Relaxed surfaces of RbTiO2 (R-3m)

Miller indices refer to the conventional cell with roughly a = 3.1 Å, c = 18.7 Å. A slab's termination, or an adsorbate's site, needn't be the most stable one. Unless it was free, the lattice is the bulk crystal's, which may come from another functional.

A (0001) slab (12 O, 6 Rb and 6 Ti atoms), relaxed in LDA with the first 10 atoms held:
24
Lattice="3.0412 0 0 0 5.2675 0 0 0 34.6755" pbc="T T F"
Rb 0 1.756 14.209
Rb 1.521 4.39 14.209
O 1.521 0.878 16.268
O 0 3.512 16.268
Ti 0 0 17.338
Ti 1.521 2.634 17.338
O 0 1.756 18.408
O 1.521 4.39 18.408
Rb 1.521 0.878 20.467
Rb 0 3.512 20.467
Rb 0 0.037 8.041
O 1.521 4.418 10.026
O 0 1.731 10.075
Ti 0 3.499 11.045
Ti 1.521 0.895 11.094
O 1.521 2.648 12.146
O 0 5.256 12.141
O 0 0.012 22.534
O 1.521 2.619 22.53
Ti 0 1.768 23.63
Ti 1.521 4.373 23.581
O 1.521 0.85 24.65
O 0 3.536 24.601
Rb 0 5.231 26.634

A (0001) slab (6 O, 3 Rb and 3 Ti atoms), relaxed in LDA with the first 4 atoms held:
12
Lattice="3.0412 0 0 -1.5206 2.6338 0 0 0 32.6165" pbc="T T F"
Rb 0 1.756 14.209
O 1.521 0.878 16.268
Ti 0 0 17.338
O 0 1.756 18.408
Rb 0 0 8.099
O 0 1.756 9.988
Ti 1.521 0.878 11.083
O 0 0 12.15
Rb 1.521 0.878 20.452
O 0 0 22.538
Ti 0 1.756 23.639
O 1.521 0.878 24.492

A (1 0 -1 10) slab (14 O, 7 Rb and 7 Ti atoms), relaxed in LDA with the first 12 atoms held:
28
Lattice="3.0412 0 0 0 10.7816 0 0 0 25.7967" pbc="T T F"
O 0 6.727 11.008
Rb 0 0 11.37
Ti 1.521 5.391 11.37
O 0 4.055 11.731
O 1.521 8.871 12.537
Rb 1.521 2.145 12.898
Ti 0 7.535 12.898
O 1.521 6.199 13.26
O 0 0.234 14.065
Rb 0 4.289 14.427
Ti 1.521 9.68 14.427
O 0 8.344 14.789
Rb 0 4.929 7.08
O 0 2.495 8.026
Ti 1.521 1.297 8.562
O 0 0.053 8.711
O 1.521 4.666 9.431
Rb 1.521 8.321 9.351
Ti 0 3.417 9.876
O 1.521 2.007 10.289
O 1.521 2.282 15.508
Ti 0 0.872 15.92
Rb 1.521 6.75 16.446
O 1.521 10.404 16.366
O 0 4.237 17.086
Ti 1.521 2.992 17.235
O 0 1.794 17.77
Rb 0 10.142 18.716

A (10-11) slab (24 O, 12 Rb and 12 Ti atoms), relaxed in LDA with the first 22 atoms held:
48
Lattice="3.0412 0 0 0 12.6396 0 0 0 31.5493" pbc="T T F"
O 0 2.527 12.446
O 1.521 8.847 12.446
Ti 1.521 3.709 13.166
Ti 0 10.028 13.166
O 0 4.89 13.887
O 1.521 11.21 13.887
Rb 0 0.732 14.471
Rb 1.521 7.052 14.471
O 1.521 2.893 15.054
O 0 9.213 15.054
Ti 0 4.075 15.775
Ti 1.521 10.394 15.775
O 1.521 5.256 16.495
O 0 11.576 16.495
Rb 1.521 1.098 17.079
Rb 0 7.417 17.079
O 0 3.259 17.662
O 1.521 9.578 17.662
Ti 1.521 4.44 18.383
Ti 0 10.76 18.383
O 0 5.622 19.104
O 1.521 11.942 19.104
Rb 0 1.138 8.051
Rb 1.521 6.833 8.081
Ti 0 10.312 8.551
O 1.521 11.388 8.935
O 0 5.062 9.235
O 1.521 2.654 9.688
O 0 8.886 9.76
Ti 0 3.741 10.324
Ti 1.521 9.955 10.724
Rb 1.521 0.572 11.381
Rb 0 6.799 11.432
O 1.521 4.547 11.466
O 0 11.027 11.51
O 1.521 3.442 20.039
Rb 1.521 7.67 20.118
O 0 9.922 20.083
Rb 0 1.257 20.168
Ti 0 4.514 20.825
Ti 1.521 10.727 21.225
O 1.521 5.583 21.789
O 0 11.815 21.861
O 1.521 9.407 22.315
O 0 3.081 22.614
Ti 1.521 4.157 22.999
Rb 1.521 0.692 23.499
Rb 0 7.636 23.468

A (01-15) slab (14 O, 7 Rb and 7 Ti atoms), relaxed in LDA with the first 15 atoms held:
28
Lattice="3.0412 0 0 1.5206 7.6444 0 0 0 31.5041" pbc="T T F"
O 1.521 1.264 12.263
Rb 3.041 6.215 12.518
O 3.041 3.521 12.773
Ti 3.041 1.636 13.596
O 1.521 7.396 14.419
Rb 1.521 4.702 14.674
O 1.521 2.008 14.929
Ti 1.521 0.124 15.752
O 3.041 5.884 16.575
Rb 3.041 3.19 16.83
O 3.041 0.496 17.085
Ti 1.521 6.256 17.908
O 1.521 4.372 18.731
Rb 1.521 1.678 18.986
O 3.041 6.628 19.242
Rb 3.041 5.068 6.133
O 1.521 4.643 8.222
Ti 3.042 4.448 9.446
Rb 3.041 0.246 9.852
O 3.041 2.743 10.192
O 1.521 5.01 10.689
Ti 1.521 3.112 11.531
Ti 3.041 4.77 19.977
O 3.041 2.909 20.728
O 1.521 5.092 21.345
Rb 1.521 7.631 21.6
Ti 1.521 3.382 22.116
O 3.041 3.104 23.151
